Relaxed structures from a DFT study of Cu on Ir's site at the 1/2⟨110⟩ edge dislocation in Ir (Fm-3m)

They can include metastable forms and reference structures, such as a clean host or a free molecule. Learned potentials proposed many of the starting structures, and made any amorphous part.

The defect in the dipole's cell (CuIr743), relaxed in PBEsol with the first 506 atoms held:
744
Lattice="42.242 0 0 0.0701 26.5451 2.3458 0 0 9.383" pbc="T T T"
Ir 2.668 1.22 0.73
Ir 16.853 1.278 0.72
Ir 5.489 1.352 0.706
Ir 8.315 1.439 0.677
Ir 11.181 1.449 0.669
Ir 14.026 1.4 0.69
Ir 28.224 7.383 0.734
Ir 30.926 7.353 0.733
Ir 33.63 7.372 0.733
Ir 36.332 7.435 0.734
Ir 25.526 7.457 0.736
Ir 39.026 7.532 0.736
Ir 22.84 7.565 0.741
Ir 41.702 7.654 0.747
Ir 36.507 0.834 0.788
Ir 39.303 0.955 0.769
Ir 42.103 1.085 0.75
Ir 20.177 7.7 0.76
Ir 2.107 7.796 0.775
Ir 17.555 7.863 0.803
Ir 4.707 7.96 0.83
Ir 7.276 8.044 0.896
Ir 9.841 8.022 0.949
Ir 12.414 8.031 0.931
Ir 14.977 8.009 0.867
Ir 6.8 3.602 1.431
Ir 9.733 3.622 1.377
Ir 12.665 3.618 1.392
Ir 37.836 3.08 1.538
Ir 21.181 3.238 1.515
Ir 40.616 3.198 1.523
Ir 1.162 3.329 1.503
Ir 18.383 3.382 1.49
Ir 3.962 3.468 1.474
Ir 15.565 3.534 1.456
Ir 26.924 9.634 1.507
Ir 29.598 9.582 1.502
Ir 32.273 9.576 1.502
Ir 34.949 9.616 1.505
Ir 24.257 9.728 1.515
Ir 37.622 9.698 1.511
Ir 40.283 9.813 1.522
Ir 0.686 9.95 1.541
Ir 21.604 9.854 1.529
Ir 40.096 16.521 1.542
Ir 35.063 2.984 1.55
Ir 18.97 10.005 1.554
Ir 3.313 10.1 1.57
Ir 5.931 10.223 1.606
Ir 13.737 10.248 1.623
Ir 16.351 10.158 1.589
Ir 8.541 10.271 1.633
Ir 11.137 10.272 1.638
Ir 0.492 16.664 1.564
Ir 3.149 16.787 1.577
Ir 16.514 16.827 1.579
Ir 5.818 16.881 1.584
Ir 8.494 16.936 1.588
Ir 11.169 16.945 1.59
Ir 13.844 16.908 1.586
Ir 8.284 5.759 2.011
Ir 11.192 5.761 1.983
Ir 14.15 5.728 2.069
Ir 17.116 5.632 2.23
Ir 5.264 5.703 2.182
Ir 30.916 5.138 2.314
Ir 25.435 5.249 2.306
Ir 28.178 5.171 2.312
Ir 33.652 5.159 2.313
Ir 36.393 5.227 2.308
Ir 39.138 5.327 2.3
Ir 22.684 5.359 2.296
Ir 41.892 5.447 2.288
Ir 19.923 5.49 2.277
Ir 2.424 5.579 2.26
Ir 36.253 11.873 2.282
Ir 38.904 11.98 2.296
Ir 41.544 12.115 2.315
Ir 20.355 12.164 2.323
Ir 1.937 12.261 2.339
Ir 38.68 18.671 2.3
Ir 41.312 18.822 2.337
Ir 40.864 25.39 2.347
Ir 1.424 25.523 2.329
Ir 4.221 25.648 2.309
Ir 7.017 25.749 2.291
Ir 15.44 25.696 2.301
Ir 9.823 25.798 2.282
Ir 12.638 25.779 2.285
Ir 17.726 12.317 2.352
Ir 4.569 12.395 2.368
Ir 15.094 12.433 2.383
Ir 7.204 12.476 2.398
Ir 9.835 12.503 2.415
Ir 12.462 12.49 2.409
Ir 1.739 18.95 2.353
Ir 4.428 19.056 2.357
Ir 7.128 19.131 2.358
Ir 15.235 19.091 2.356
Ir 9.832 19.166 2.358
Ir 12.534 19.152 2.358
Ir 38.052 25.254 2.368
Ir 6.901 1.404 3.036
Ir 12.611 1.437 3.022
Ir 9.741 1.451 3.015
Ir 37.904 0.892 3.124
Ir 40.702 1.019 3.105
Ir 1.263 1.153 3.086
Ir 18.266 1.205 3.077
Ir 4.078 1.289 3.065
Ir 15.44 1.345 3.052
Ir 26.874 7.415 3.08
Ir 29.575 7.362 3.079
Ir 32.278 7.357 3.079
Ir 34.981 7.399 3.079
Ir 24.181 7.507 3.083
Ir 37.68 7.48 3.08
Ir 21.505 7.63 3.094
Ir 40.367 7.59 3.086
Ir 0.788 7.722 3.104
Ir 18.86 7.777 3.123
Ir 3.413 7.877 3.145
Ir 37.529 14.145 3.074
Ir 40.161 14.284 3.102
Ir 0.554 14.429 3.126
Ir 19.109 14.479 3.132
Ir 3.196 14.561 3.144
Ir 16.465 14.604 3.149
Ir 0.226 21.094 3.146
Ir 2.979 21.211 3.135
Ir 5.723 21.307 3.128
Ir 13.938 21.339 3.125
Ir 16.682 21.254 3.132
Ir 8.463 21.368 3.123
Ir 11.2 21.38 3.123
Ir 16.264 7.949 3.179
Ir 5.994 8.019 3.209
Ir 13.695 8.034 3.247
Ir 5.849 14.661 3.157
Ir 8.505 14.715 3.168
Ir 11.159 14.723 3.171
Ir 13.813 14.687 3.163
Ir 39.701 20.963 3.17
Ir 8.557 8.041 3.273
Ir 11.129 8.018 3.297
Ir 8.262 3.624 3.741
Ir 11.193 3.619 3.722
Ir 19.783 3.308 3.849
Ir 2.56 3.398 3.836
Ir 5.374 3.54 3.803
Ir 16.979 3.456 3.82
Ir 14.134 3.597 3.773
Ir 28.261 9.602 3.85
Ir 30.936 9.573 3.847
Ir 33.611 9.59 3.849
Ir 36.449 3.028 3.89
Ir 39.225 3.137 3.877
Ir 42.009 3.262 3.859
Ir 25.59 9.676 3.856
Ir 36.286 9.652 3.853
Ir 22.928 9.787 3.867
Ir 38.954 9.752 3.861
Ir 20.285 9.927 3.886
Ir 41.608 9.879 3.876
Ir 2.001 10.024 3.9
Ir 17.659 10.085 3.916
Ir 4.623 10.17 3.934
Ir 38.783 16.446 3.872
Ir 41.413 16.594 3.9
Ir 1.818 16.728 3.917
Ir 4.482 16.838 3.927
Ir 17.845 16.773 3.92
Ir 7.156 16.914 3.933
Ir 9.832 16.946 3.935
Ir 12.507 16.933 3.934
Ir 15.18 16.873 3.929
Ir 40.962 23.214 3.93
Ir 1.507 23.342 3.911
Ir 4.286 23.459 3.897
Ir 7.058 23.548 3.886
Ir 15.374 23.501 3.892
Ir 9.83 23.593 3.882
Ir 12.601 23.575 3.884
Ir 15.043 10.213 3.953
Ir 7.238 10.257 3.968
Ir 9.84 10.274 3.984
Ir 12.435 10.265 3.979
Ir 9.744 5.763 4.33
Ir 6.777 5.737 4.43
Ir 12.648 5.752 4.35
Ir 15.676 5.691 4.517
Ir 24.061 5.301 4.647
Ir 37.765 5.274 4.65
Ir 21.305 5.423 4.634
Ir 40.514 5.385 4.641
Ir 1.031 5.513 4.623
Ir 3.833 5.646 4.58
Ir 18.526 5.561 4.604
Ir 34.925 11.836 4.621
Ir 37.58 11.921 4.634
Ir 5.619 25.703 4.646
Ir 14.04 25.745 4.637
Ir 8.418 25.781 4.63
Ir 11.232 25.798 4.628
Ir 29.547 5.148 4.66
Ir 32.284 5.142 4.66
Ir 26.807 5.205 4.655
Ir 35.022 5.188 4.657
Ir 40.225 12.045 4.651
Ir 0.62 12.187 4.672
Ir 19.04 12.241 4.683
Ir 3.253 12.332 4.699
Ir 5.886 12.443 4.729
Ir 16.41 12.382 4.713
Ir 13.778 12.468 4.744
Ir 39.99 18.75 4.668
Ir 0.401 18.888 4.692
Ir 3.081 19.006 4.701
Ir 16.582 19.046 4.701
Ir 5.777 19.098 4.703
Ir 13.885 19.127 4.703
Ir 8.48 19.154 4.704
Ir 11.183 19.165 4.704
Ir 39.46 25.323 4.703
Ir 42.266 25.457 4.684
Ir 2.823 25.587 4.665
Ir 16.84 25.638 4.656
Ir 8.52 12.495 4.755
Ir 11.148 12.501 4.761
Ir 42.103 1.085 5.442
Ir 2.668 1.22 5.422
Ir 16.853 1.279 5.411
Ir 5.489 1.353 5.398
Ir 8.315 1.439 5.369
Ir 11.181 1.449 5.36
Ir 14.027 1.4 5.381
Ir 28.224 7.383 5.425
Ir 30.926 7.353 5.424
Ir 33.63 7.372 5.425
Ir 36.332 7.435 5.425
Ir 25.526 7.457 5.427
Ir 39.026 7.532 5.428
Ir 22.84 7.565 5.433
Ir 41.702 7.653 5.439
Ir 38.845 14.211 5.434
Ir 36.507 0.834 5.479
Ir 39.303 0.955 5.46
Ir 20.177 7.7 5.451
Ir 2.107 7.796 5.467
Ir 17.555 7.863 5.494
Ir 4.706 7.96 5.521
Ir 41.478 14.357 5.46
Ir 1.874 14.498 5.481
Ir 17.789 14.546 5.487
Ir 4.521 14.617 5.497
Ir 7.177 14.694 5.509
Ir 9.832 14.725 5.517
Ir 12.485 14.711 5.514
Ir 15.139 14.652 5.502
Ir 41.089 21.03 5.501
Ir 1.604 21.155 5.486
Ir 4.352 21.263 5.477
Ir 7.094 21.343 5.471
Ir 15.309 21.3 5.474
Ir 9.832 21.38 5.468
Ir 12.568 21.366 5.469
Ir 7.276 8.044 5.588
Ir 9.841 8.022 5.641
Ir 12.414 8.031 5.622
Ir 14.977 8.009 5.559
Ir 15.564 3.534 6.148
Ir 6.8 3.602 6.122
Ir 9.733 3.622 6.068
Ir 12.665 3.618 6.084
Ir 35.063 2.984 6.241
Ir 37.836 3.08 6.229
Ir 21.181 3.238 6.207
Ir 40.616 3.198 6.214
Ir 1.162 3.329 6.194
Ir 18.384 3.381 6.181
Ir 3.962 3.468 6.166
Ir 26.924 9.634 6.198
Ir 29.598 9.582 6.194
Ir 32.273 9.576 6.193
Ir 34.949 9.616 6.197
Ir 24.257 9.728 6.206
Ir 37.622 9.698 6.203
Ir 40.283 9.813 6.213
Ir 0.686 9.95 6.232
Ir 21.604 9.854 6.221
Ir 18.97 10.005 6.245
Ir 40.096 16.521 6.234
Ir 2.897 23.403 6.249
Ir 16.763 23.449 6.244
Ir 5.673 23.508 6.236
Ir 13.988 23.544 6.232
Ir 8.444 23.577 6.229
Ir 11.215 23.592 6.228
Ir 3.313 10.1 6.262
Ir 5.931 10.223 6.298
Ir 13.737 10.248 6.314
Ir 16.351 10.158 6.28
Ir 8.541 10.271 6.324
Ir 11.137 10.272 6.33
Ir 0.492 16.664 6.256
Ir 3.149 16.787 6.269
Ir 16.514 16.827 6.271
Ir 5.818 16.881 6.276
Ir 8.494 16.936 6.28
Ir 11.169 16.945 6.281
Ir 13.844 16.908 6.277
Ir 39.565 23.145 6.288
Ir 0.115 23.28 6.266
Ir 8.284 5.759 6.702
Ir 11.192 5.761 6.675
Ir 14.15 5.728 6.76
Ir 17.116 5.632 6.922
Ir 5.264 5.703 6.873
Ir 30.916 5.138 7.006
Ir 25.435 5.249 6.998
Ir 28.178 5.17 7.004
Ir 33.652 5.159 7.005
Ir 36.393 5.227 7
Ir 39.138 5.327 6.992
Ir 22.684 5.359 6.987
Ir 41.892 5.447 6.98
Ir 19.923 5.49 6.968
Ir 2.424 5.579 6.952
Ir 36.253 11.873 6.973
Ir 38.904 11.98 6.988
Ir 41.544 12.115 7.006
Ir 20.355 12.164 7.015
Ir 1.936 12.261 7.031
Ir 17.726 12.317 7.043
Ir 38.68 18.671 6.992
Ir 41.312 18.822 7.029
Ir 1.739 18.95 7.044
Ir 4.428 19.056 7.048
Ir 7.128 19.131 7.049
Ir 15.235 19.091 7.048
Ir 9.832 19.166 7.05
Ir 12.534 19.152 7.049
Ir 40.864 25.39 7.039
Ir 1.424 25.523 7.02
Ir 4.221 25.648 7.001
Ir 7.017 25.749 6.983
Ir 15.441 25.696 6.992
Ir 9.823 25.798 6.973
Ir 12.638 25.779 6.977
Ir 4.569 12.395 7.059
Ir 15.094 12.433 7.075
Ir 7.204 12.476 7.089
Ir 9.835 12.503 7.106
Ir 12.462 12.49 7.101
Ir 38.052 25.254 7.06
Ir 15.44 1.345 7.743
Ir 6.901 1.405 7.728
Ir 12.611 1.437 7.714
Ir 9.741 1.451 7.706
Ir 37.904 0.892 7.816
Ir 40.702 1.019 7.797
Ir 1.264 1.153 7.778
Ir 18.266 1.205 7.769
Ir 4.078 1.289 7.756
Ir 26.874 7.415 7.772
Ir 29.575 7.362 7.77
Ir 32.278 7.357 7.77
Ir 34.981 7.399 7.771
Ir 24.181 7.507 7.775
Ir 37.68 7.48 7.772
Ir 21.505 7.63 7.786
Ir 40.367 7.59 7.777
Ir 0.788 7.722 7.796
Ir 18.86 7.777 7.815
Ir 3.413 7.877 7.837
Ir 37.529 14.145 7.766
Ir 40.161 14.284 7.794
Ir 0.554 14.429 7.817
Ir 19.109 14.479 7.824
Ir 3.196 14.561 7.835
Ir 16.465 14.604 7.841
Ir 5.849 14.661 7.849
Ir 0.226 21.094 7.838
Ir 2.979 21.211 7.827
Ir 5.723 21.307 7.819
Ir 13.938 21.339 7.817
Ir 16.682 21.254 7.824
Ir 8.463 21.368 7.815
Ir 11.2 21.38 7.814
Ir 16.264 7.949 7.87
Ir 5.994 8.019 7.9
Ir 13.695 8.034 7.938
Ir 8.505 14.715 7.86
Ir 11.159 14.723 7.863
Ir 13.813 14.687 7.855
Ir 39.701 20.963 7.862
Ir 8.558 8.041 7.964
Ir 11.129 8.018 7.988
Ir 8.262 3.625 8.433
Ir 11.194 3.619 8.413
Ir 19.783 3.308 8.541
Ir 2.56 3.398 8.527
Ir 5.374 3.54 8.494
Ir 16.979 3.456 8.511
Ir 14.134 3.597 8.465
Ir 28.261 9.602 8.542
Ir 30.935 9.573 8.539
Ir 33.611 9.59 8.54
Ir 25.59 9.676 8.547
Ir 36.286 9.652 8.545
Ir 36.449 3.028 8.582
Ir 39.225 3.137 8.568
Ir 42.009 3.262 8.551
Ir 22.928 9.787 8.558
Ir 38.954 9.752 8.553
Ir 20.285 9.927 8.577
Ir 41.608 9.879 8.567
Ir 2.001 10.024 8.591
Ir 17.659 10.085 8.608
Ir 4.623 10.17 8.625
Ir 15.043 10.213 8.644
Ir 38.783 16.446 8.564
Ir 41.413 16.594 8.592
Ir 1.818 16.728 8.609
Ir 4.482 16.838 8.619
Ir 17.845 16.773 8.612
Ir 7.156 16.914 8.624
Ir 9.832 16.946 8.627
Ir 12.507 16.933 8.625
Ir 15.18 16.873 8.62
Ir 40.962 23.214 8.622
Ir 1.507 23.342 8.603
Ir 4.286 23.459 8.588
Ir 7.058 23.548 8.577
Ir 15.374 23.501 8.583
Ir 9.83 23.593 8.574
Ir 12.601 23.575 8.575
Ir 7.238 10.257 8.659
Ir 9.84 10.274 8.675
Ir 12.435 10.265 8.671
Ir 9.744 5.764 9.022
Ir 12.648 5.752 9.041
Ir 6.776 5.737 9.122
Ir 15.676 5.691 9.209
Ir 26.807 5.205 9.347
Ir 35.022 5.188 9.348
Ir 24.061 5.301 9.339
Ir 37.765 5.274 9.342
Ir 21.305 5.423 9.326
Ir 40.515 5.385 9.332
Ir 1.031 5.513 9.315
Ir 3.833 5.646 9.271
Ir 18.526 5.561 9.295
Ir 34.925 11.836 9.313
Ir 37.58 11.921 9.326
Ir 40.225 12.045 9.342
Ir 16.84 25.638 9.348
Ir 5.619 25.703 9.337
Ir 14.04 25.745 9.329
Ir 8.418 25.781 9.322
Ir 11.232 25.798 9.319
Ir 29.547 5.148 9.351
Ir 32.284 5.142 9.352
Ir 0.62 12.187 9.363
Ir 19.04 12.241 9.374
Ir 3.253 12.332 9.39
Ir 5.886 12.443 9.421
Ir 16.41 12.382 9.404
Ir 8.52 12.495 9.446
Ir 13.777 12.468 9.436
Ir 39.99 18.75 9.36
Ir 0.401 18.888 9.384
Ir 3.081 19.006 9.393
Ir 16.582 19.046 9.392
Ir 5.777 19.098 9.395
Ir 13.885 19.127 9.395
Ir 8.48 19.154 9.395
Ir 11.183 19.165 9.395
Ir 39.46 25.323 9.395
Ir 42.266 25.457 9.375
Ir 2.823 25.587 9.356
Ir 11.148 12.501 9.452
Ir 38.845 14.211 10.126
Ir 41.478 14.357 10.152
Ir 1.874 14.498 10.172
Ir 17.789 14.546 10.179
Ir 4.521 14.617 10.188
Ir 7.177 14.694 10.201
Ir 9.832 14.725 10.209
Ir 12.485 14.711 10.206
Ir 15.139 14.652 10.194
Ir 41.089 21.03 10.192
Ir 1.604 21.155 10.178
Ir 4.352 21.263 10.168
Ir 7.094 21.343 10.162
Ir 15.309 21.3 10.166
Ir 9.832 21.38 10.16
Ir 12.568 21.366 10.161
Ir 2.897 23.403 10.941
Ir 16.763 23.449 10.936
Ir 5.673 23.508 10.928
Ir 13.988 23.544 10.924
Ir 8.444 23.577 10.92
Ir 11.215 23.592 10.92
Ir 39.565 23.145 10.979
Ir 0.115 23.28 10.957
Ir 19.674 1.133 0.742
Ir 30.892 0.713 0.805
Ir 33.711 0.75 0.805
Ir 28.087 0.752 0.8
Ir 25.288 0.858 0.779
Ir 22.484 0.991 0.761
Ir 26.749 2.999 1.547
Ir 23.97 3.107 1.532
Ir 27.051 16.295 1.48
Ir 29.654 16.257 1.459
Ir 32.25 16.25 1.456
Ir 34.856 16.272 1.476
Ir 24.437 16.415 1.517
Ir 37.472 16.373 1.509
Ir 21.813 16.568 1.548
Ir 29.52 2.934 1.554
Ir 32.29 2.928 1.554
Ir 19.173 16.711 1.567
Ir 30.955 18.518 2.14
Ir 28.389 18.508 2.189
Ir 33.529 18.471 2.179
Ir 36.093 18.517 2.242
Ir 28.288 11.824 2.273
Ir 30.942 11.796 2.265
Ir 33.596 11.811 2.271
Ir 25.636 11.9 2.285
Ir 22.99 12.018 2.301
Ir 25.835 18.559 2.26
Ir 23.239 18.722 2.308
Ir 20.598 18.867 2.34
Ir 21.047 25.435 2.339
Ir 18.24 25.574 2.321
Ir 17.926 18.994 2.352
Ir 26.696 25.144 2.388
Ir 29.512 25.057 2.41
Ir 32.406 25.073 2.422
Ir 35.233 25.134 2.394
Ir 23.862 25.289 2.36
Ir 29.634 14.026 3.027
Ir 32.262 14.02 3.024
Ir 27.005 14.077 3.05
Ir 34.894 14.053 3.045
Ir 32.292 0.712 3.149
Ir 26.688 0.799 3.136
Ir 35.111 0.788 3.144
Ir 23.894 0.915 3.113
Ir 21.08 1.063 3.098
Ir 24.372 14.181 3.08
Ir 21.742 14.332 3.109
Ir 19.433 21.14 3.14
Ir 29.488 0.725 3.151
Ir 36.868 20.837 3.235
Ir 24.947 20.853 3.2
Ir 22.176 21.007 3.159
Cu 27.938 20.781 3.351
Ir 33.91 20.766 3.401
Ir 31.016 20.76 3.463
Ir 30.952 16.249 3.8
Ir 25.744 16.34 3.843
Ir 28.356 16.283 3.81
Ir 33.55 16.253 3.808
Ir 36.163 16.312 3.838
Ir 30.905 2.922 3.9
Ir 33.675 2.948 3.898
Ir 25.36 3.049 3.885
Ir 28.135 2.96 3.896
Ir 22.578 3.169 3.87
Ir 23.127 16.491 3.878
Ir 20.495 16.641 3.904
Ir 23.738 23.111 3.946
Ir 20.94 23.261 3.923
Ir 18.153 23.391 3.905
Ir 26.575 22.942 3.984
Ir 29.487 22.873 4.037
Ir 35.339 22.945 3.997
Ir 38.167 23.075 3.956
Ir 32.454 22.896 4.059
Ir 29.675 18.515 4.491
Ir 32.246 18.489 4.5
Ir 29.615 11.804 4.613
Ir 32.269 11.797 4.613
Ir 26.962 11.855 4.624
Ir 24.311 11.953 4.638
Ir 27.108 18.497 4.566
Ir 34.809 18.478 4.555
Ir 24.539 18.628 4.627
Ir 37.382 18.587 4.619
Ir 21.671 12.089 4.657
Ir 21.922 18.797 4.674
Ir 19.264 18.932 4.693
Ir 28.109 25.086 4.746
Ir 25.278 25.208 4.713
Ir 36.644 25.191 4.726
Ir 22.449 25.365 4.695
Ir 19.643 25.506 4.676
Ir 30.957 25.053 4.762
Ir 33.828 25.097 4.758
Ir 19.675 1.133 5.434
Ir 28.32 14.044 5.379
Ir 30.948 14.017 5.368
Ir 33.577 14.03 5.378
Ir 25.687 14.118 5.41
Ir 36.212 14.091 5.405
Ir 23.057 14.254 5.441
Ir 28.086 0.748 5.495
Ir 30.9 0.718 5.501
Ir 33.707 0.747 5.494
Ir 25.287 0.857 5.473
Ir 22.486 0.99 5.452
Ir 20.426 14.406 5.467
Ir 23.591 20.934 5.523
Ir 38.3 20.896 5.538
Ir 20.804 21.076 5.494
Ir 18.056 21.2 5.482
Ir 26.533 20.807 5.661
Ir 35.417 20.792 5.657
Ir 29.505 20.751 5.8
Ir 32.406 20.753 5.806
Ir 32.25 16.245 6.147
Ir 29.656 16.256 6.147
Ir 29.519 2.934 6.244
Ir 32.291 2.93 6.245
Ir 26.749 3 6.237
Ir 23.971 3.107 6.223
Ir 27.052 16.293 6.169
Ir 34.856 16.271 6.167
Ir 24.436 16.408 6.208
Ir 37.472 16.373 6.201
Ir 21.813 16.567 6.239
Ir 19.173 16.71 6.259
Ir 25.151 23.026 6.296
Ir 36.764 23.007 6.319
Ir 22.34 23.188 6.278
Ir 19.545 23.328 6.26
Ir 28.03 22.894 6.354
Ir 30.95 22.893 6.395
Ir 33.903 22.897 6.376
Ir 30.959 18.501 6.833
Ir 25.827 18.546 6.94
Ir 28.39 18.49 6.872
Ir 33.527 18.472 6.869
Ir 36.093 18.518 6.935
Ir 28.288 11.825 6.963
Ir 30.942 11.795 6.957
Ir 33.596 11.811 6.963
Ir 25.636 11.9 6.977
Ir 22.99 12.017 6.993
Ir 23.237 18.718 7
Ir 20.597 18.867 7.031
Ir 17.925 18.993 7.044
Ir 21.046 25.435 7.03
Ir 18.24 25.574 7.012
Ir 26.693 25.145 7.07
Ir 29.531 25.07 7.109
Ir 32.398 25.066 7.11
Ir 35.234 25.134 7.087
Ir 23.867 25.286 7.051
Ir 29.635 14.027 7.717
Ir 32.261 14.019 7.717
Ir 27.004 14.081 7.737
Ir 34.894 14.053 7.736
Ir 29.488 0.726 7.842
Ir 32.306 0.725 7.847
Ir 26.687 0.802 7.828
Ir 35.109 0.787 7.833
Ir 23.888 0.922 7.808
Ir 21.081 1.062 7.789
Ir 24.371 14.18 7.773
Ir 21.742 14.331 7.801
Ir 19.432 21.141 7.833
Ir 36.877 20.836 7.925
Ir 24.969 20.861 7.875
Ir 22.184 21.008 7.852
Ir 28.053 20.777 8.118
Ir 33.896 20.766 8.098
Ir 30.973 20.756 8.152
Ir 25.744 16.343 8.536
Ir 28.358 16.265 8.505
Ir 30.953 16.25 8.492
Ir 33.552 16.251 8.5
Ir 36.164 16.312 8.529
Ir 30.904 2.923 8.591
Ir 25.361 3.05 8.577
Ir 28.135 2.961 8.589
Ir 33.677 2.951 8.59
Ir 22.577 3.171 8.561
Ir 23.126 16.49 8.57
Ir 20.496 16.643 8.597
Ir 23.738 23.118 8.641
Ir 38.168 23.076 8.649
Ir 20.94 23.261 8.614
Ir 18.152 23.391 8.596
Ir 26.556 22.942 8.662
Ir 32.428 22.897 8.744
Ir 35.342 22.941 8.687
Ir 29.514 22.893 8.76
Ir 29.669 18.511 9.196
Ir 32.247 18.484 9.19
Ir 34.809 18.478 9.246
Ir 29.616 11.805 9.305
Ir 32.268 11.798 9.305
Ir 26.961 11.856 9.316
Ir 24.311 11.955 9.33
Ir 21.672 12.089 9.349
Ir 27.111 18.492 9.253
Ir 24.54 18.633 9.324
Ir 37.382 18.588 9.31
Ir 21.922 18.796 9.365
Ir 19.264 18.933 9.385
Ir 28.1 25.089 9.434
Ir 33.82 25.092 9.445
Ir 25.281 25.212 9.407
Ir 36.644 25.19 9.418
Ir 22.452 25.364 9.386
Ir 19.642 25.506 9.367
Ir 30.967 25.068 9.463
Ir 28.319 14.043 10.073
Ir 30.945 14.028 10.063
Ir 33.576 14.03 10.07
Ir 25.688 14.122 10.103
Ir 36.211 14.091 10.097
Ir 23.057 14.256 10.133
Ir 20.427 14.406 10.158
Ir 23.591 20.94 10.207
Ir 38.299 20.897 10.231
Ir 20.804 21.076 10.183
Ir 18.052 21.2 10.173
Ir 26.399 20.788 10.283
Ir 35.412 20.793 10.345
Ir 29.546 20.764 10.517
Ir 32.41 20.755 10.478
Ir 19.544 23.328 10.95
Ir 27.987 22.887 11.033
Ir 25.17 23.034 11.012
Ir 36.762 23.007 11.011
Ir 22.339 23.188 10.969
Ir 30.97 22.898 11.119
Ir 33.897 22.9 11.064
